Relaxed structures: Hg0.3125Cd0.6875Se/ZnTe on CdSe0.75Te0.25(110)

Each layer is strained to the substrate's lattice, and an alloy is one quasirandom cell.

A superlattice of the two layers (Cd22Hg10Se32Te32Zn32), relaxed in r2SCAN:
128
Lattice="8.795 0 0 0 12.438 0 0 0 34.0333" pbc="T T T"
Se 2.199 4.565 1.023
Se 6.596 4.561 1.023
Se 2.2 10.777 1.009
Se 6.596 10.768 1.018
Hg 4.401 12.34 1.029
Hg 8.793 12.335 1.023
Cd 0 6.09 1.07
Cd 4.398 6.09 1.068
Se -0.001 1.47 3.208
Se 4.398 1.463 3.226
Cd 2.202 2.965 3.168
Cd 6.594 2.97 3.172
Se 4.42 7.652 3.215
Se 8.778 7.655 3.217
Hg 2.202 9.169 3.159
Cd 6.599 9.19 3.163
Se 2.2 4.582 5.289
Se 6.597 4.564 5.311
Se 2.209 10.772 5.319
Se 6.578 10.764 5.308
Cd 4.395 12.298 5.344
Hg 8.791 12.29 5.348
Cd 4.403 6.08 5.359
Cd 8.791 6.079 5.359
Hg 2.202 2.989 7.447
Cd 2.196 9.179 7.447
Cd 6.596 9.185 7.445
Se 4.41 1.459 7.466
Se 8.784 1.47 7.481
Cd 6.593 2.989 7.452
Se 4.397 7.67 7.483
Se 8.793 7.671 7.483
Se 2.199 4.58 9.611
Se 6.596 4.567 9.592
Cd 4.4 6.085 9.619
Cd 8.791 6.085 9.619
Se 2.199 10.768 9.582
Se 6.597 10.758 9.589
Hg 4.399 12.305 9.624
Hg 8.794 12.302 9.629
Cd 2.199 2.97 11.725
Cd 6.594 2.978 11.72
Hg 2.201 9.163 11.721
Cd 6.599 9.186 11.723
Se 4.398 1.465 11.778
Se 8.792 1.471 11.771
Se 4.42 7.648 11.769
Se 8.777 7.65 11.769
Se 2.2 4.57 13.851
Se 6.596 4.559 13.863
Cd 0 6.069 13.914
Cd 4.398 6.07 13.915
Se 2.21 10.773 13.868
Se 6.577 10.769 13.855
Cd 4.393 12.302 13.903
Hg 8.792 12.292 13.922
Cd 6.592 2.984 16.002
Cd 2.198 9.197 16.007
Cd 6.596 9.203 16.001
Se 4.406 1.445 16.054
Se 8.79 1.463 16.075
Hg 2.207 3.017 16.052
Se 4.398 7.672 16.053
Se 8.793 7.674 16.051
Zn 0.001 0.093 18.112
Zn 4.398 0.095 18.106
Zn 4.407 6.323 18.107
Zn 8.785 6.323 18.104
Te 2.199 4.829 18.196
Te 6.596 4.807 18.165
Te 2.199 11.026 18.164
Te 6.597 11.024 18.164
Te -0.001 1.692 20.234
Te 4.398 1.691 20.23
Te 0 7.911 20.234
Te 4.398 7.912 20.236
Zn 2.199 3.203 20.281
Zn 6.596 3.211 20.273
Zn 2.199 9.431 20.271
Zn 6.597 9.431 20.272
Zn 0 0.1 22.358
Zn 4.397 0.1 22.355
Te 2.199 4.8 22.39
Te 6.596 4.8 22.387
Zn 0 6.319 22.358
Zn 4.398 6.319 22.359
Te 2.199 11.019 22.386
Te 6.596 11.02 22.387
Te 0 1.688 24.483
Te 4.398 1.687 24.481
Zn 2.199 3.206 24.506
Zn 6.596 3.206 24.502
Te 0 7.906 24.483
Te 4.398 7.906 24.484
Zn 2.199 9.425 24.501
Zn 6.596 9.425 24.502
Zn 0 0.096 26.599
Zn 4.398 0.096 26.598
Te 2.199 4.798 26.624
Te 6.596 4.797 26.622
Zn 0 6.317 26.604
Zn 4.398 6.317 26.604
Te 2.199 11.016 26.621
Te 6.596 11.015 26.622
Te 0 1.69 28.715
Te 4.398 1.69 28.716
Zn 2.199 3.209 28.746
Zn 6.596 3.209 28.746
Te 0 7.911 28.72
Te 4.398 7.911 28.719
Zn 2.199 9.43 28.748
Zn 6.596 9.43 28.749
Zn 0 0.095 30.825
Zn 4.398 0.095 30.826
Zn 0 6.324 30.835
Zn 4.398 6.324 30.834
Te 2.199 4.804 30.87
Te 6.596 4.804 30.87
Te 2.199 11.02 30.874
Te 6.596 11.02 30.875
Te 0 1.716 32.913
Te 4.398 1.715 32.916
Te 0 7.915 32.944
Te 4.397 7.916 32.943
Zn 2.199 3.22 33.002
Zn 6.596 3.218 33.001
Zn 2.199 9.422 32.997
Zn 6.596 9.423 32.998
